Relaxed structures from a DFT study of atomic H adsorbed on W(110), with half a layer of O in threefold hollows (2×1)

They can include metastable forms and reference structures, such as a clean host or a free molecule. Learned potentials proposed many of the starting structures, and made any amorphous part.

A slab (HO8W64), relaxed in rev-vdW-DF2 with the first 32 atoms held:
73
Lattice="10.9873 0 0 -3.6624 10.3589 0 0 0 25.0825" pbc="T T F"
W 0.916 1.295 5.017
W 3.662 1.295 5.017
W 6.409 1.295 5.017
W 9.156 1.295 5.017
W 0 3.885 5.017
W 2.747 3.885 5.017
W 5.494 3.885 5.017
W 8.24 3.885 5.017
W -0.916 6.474 5.017
W 1.831 6.474 5.017
W 4.578 6.474 5.017
W 7.325 6.474 5.017
W -1.831 9.064 5.017
W 0.916 9.064 5.017
W 3.662 9.064 5.017
W 6.409 9.064 5.017
W 0 0 7.259
W 2.747 0 7.259
W 5.494 0 7.259
W 8.24 0 7.259
W -0.916 2.59 7.259
W 1.831 2.59 7.259
W 4.578 2.59 7.259
W 7.325 2.59 7.259
W -1.831 5.179 7.259
W 0.916 5.179 7.259
W 3.662 5.179 7.259
W 6.409 5.179 7.259
W -2.747 7.77 7.259
W 0 7.77 7.259
W 2.747 7.77 7.259
W 5.494 7.77 7.259
W 0.905 1.305 9.529
W 3.645 1.307 9.492
W 6.401 1.302 9.531
W 9.137 1.308 9.487
W -0.009 3.892 9.522
W 2.731 3.895 9.49
W 5.48 3.895 9.532
W 8.224 3.896 9.488
W -0.927 6.484 9.524
W 1.814 6.487 9.495
W 4.571 6.48 9.53
W 7.308 6.486 9.487
W -1.843 9.074 9.529
W 0.896 9.077 9.488
W 3.652 9.073 9.531
W 6.39 9.079 9.491
W 5.393 0.082 11.705
W 10.882 0.094 11.704
W 7.335 2.569 11.746
W 4.474 2.688 11.706
W 9.972 2.689 11.693
W 0.896 5.155 11.741
W 6.416 5.163 11.744
W 3.565 5.254 11.721
W 9.054 5.279 11.697
W 5.5 7.748 11.745
W -0.011 7.76 11.741
W 2.63 7.883 11.706
W 8.132 7.858 11.702
W -0.907 10.345 11.75
W 4.584 10.337 11.749
W 1.84 2.57 11.752
O 1.335 0.914 12.903
O 6.826 0.916 12.9
O 0.426 3.483 12.912
O 5.926 3.502 12.902
O -0.49 6.103 12.907
H 2.375 6.121 12.871
O 5.042 6.092 12.909
O -1.418 8.692 12.901
O 4.11 8.691 12.91

A slab (HO8W64), relaxed in vdW-DF2 with the first 32 atoms held:
73
Lattice="11.2424 0 0 -3.7475 10.5994 0 0 0 25.665" pbc="T T F"
W 0.937 1.325 5.133
W 3.747 1.325 5.133
W 6.558 1.325 5.133
W 9.369 1.325 5.133
W 0 3.975 5.133
W 2.811 3.975 5.133
W 5.622 3.975 5.133
W 8.431 3.975 5.133
W -0.937 6.625 5.133
W 1.873 6.625 5.133
W 4.684 6.625 5.133
W 7.495 6.625 5.133
W -1.874 9.274 5.133
W 0.937 9.274 5.133
W 3.747 9.274 5.133
W 6.558 9.274 5.133
W 0 0 7.428
W 2.811 0 7.428
W 5.622 0 7.428
W 8.431 0 7.428
W -0.937 2.65 7.428
W 1.873 2.65 7.428
W 4.684 2.65 7.428
W 7.495 2.65 7.428
W -1.874 5.299 7.428
W 0.937 5.299 7.428
W 3.747 5.299 7.428
W 6.558 5.299 7.428
W -2.811 7.95 7.428
W 0 7.95 7.428
W 2.811 7.95 7.428
W 5.622 7.95 7.428
W 3.73 1.338 9.716
W 9.349 1.341 9.707
W 2.796 3.985 9.71
W 8.415 3.987 9.709
W -0.948 6.637 9.746
W 1.857 6.64 9.718
W 7.476 6.638 9.707
W 0.917 9.288 9.709
W 6.537 9.291 9.712
W 0.928 1.336 9.755
W 6.551 1.334 9.756
W -0.005 3.985 9.75
W 5.607 3.987 9.757
W 4.676 6.632 9.758
W -1.884 9.286 9.753
W 3.739 9.288 9.757
W 5.511 0.076 11.982
W 11.124 0.099 11.977
W 1.902 2.622 12.03
W 7.522 2.62 12.024
W 10.191 2.745 11.968
W 4.567 2.761 11.981
W 0.924 5.259 12.005
W 6.584 5.274 12.018
W 3.636 5.378 11.999
W 9.248 5.402 11.967
W 0.002 7.931 12.014
W 5.646 7.923 12.023
W 8.31 8.038 11.975
W 2.673 8.066 11.986
W -0.909 10.576 12.028
W 4.709 10.569 12.026
O 1.369 0.923 13.181
O 6.98 0.926 13.178
O 0.434 3.554 13.188
O 6.067 3.57 13.183
O -0.495 6.229 13.18
O 5.179 6.224 13.187
H 2.557 6.381 13.166
O -1.452 8.881 13.178
O 4.219 8.89 13.191

A slab (HO8W64), relaxed in RPBE with the first 32 atoms held:
73
Lattice="11.0749 0 0 -3.6916 10.4415 0 0 0 25.2825" pbc="T T F"
W 0.923 1.306 5.056
W 3.691 1.306 5.056
W 6.46 1.306 5.056
W 9.229 1.306 5.056
W 0 3.916 5.056
W 2.769 3.916 5.056
W 5.538 3.916 5.056
W 8.306 3.916 5.056
W -0.923 6.526 5.056
W 1.846 6.526 5.056
W 4.615 6.526 5.056
W 7.383 6.526 5.056
W -1.846 9.136 5.056
W 0.923 9.136 5.056
W 3.691 9.136 5.056
W 6.46 9.136 5.056
W 0 0 7.317
W 2.769 0 7.317
W 5.538 0 7.317
W 8.306 0 7.317
W -0.923 2.61 7.317
W 1.846 2.61 7.317
W 4.615 2.61 7.317
W 7.384 2.61 7.317
W -1.846 5.22 7.317
W 0.923 5.22 7.317
W 3.691 5.22 7.317
W 6.46 5.22 7.317
W -2.769 7.831 7.317
W 0 7.831 7.317
W 2.769 7.831 7.317
W 5.538 7.831 7.317
W 0.911 1.316 9.607
W 3.674 1.317 9.57
W 6.451 1.313 9.608
W 9.209 1.319 9.564
W -0.009 3.924 9.6
W 2.752 3.927 9.568
W 5.523 3.927 9.608
W 8.289 3.928 9.565
W -0.935 6.537 9.601
W 1.828 6.539 9.573
W 4.607 6.532 9.607
W 7.365 6.539 9.565
W -1.857 9.147 9.607
W 0.903 9.149 9.566
W 3.681 9.146 9.609
W 6.44 9.152 9.568
W 5.438 0.082 11.795
W 10.97 0.098 11.794
W 1.854 2.588 11.847
W 7.393 2.587 11.84
W 4.511 2.71 11.794
W 10.053 2.713 11.783
W 0.903 5.194 11.835
W 6.467 5.201 11.838
W 3.594 5.298 11.811
W 9.128 5.323 11.786
W -0.012 7.819 11.835
W 5.544 7.809 11.84
W 2.654 7.947 11.796
W 8.199 7.921 11.791
W -0.914 10.425 11.844
W 4.621 10.417 11.844
O 1.35 0.913 13.008
O 6.885 0.916 13.006
O 0.435 3.503 13.019
O 5.976 3.521 13.008
O -0.489 6.142 13.013
O 5.091 6.135 13.016
H 2.4 6.178 12.95
O -1.424 8.754 13.006
O 4.149 8.755 13.017
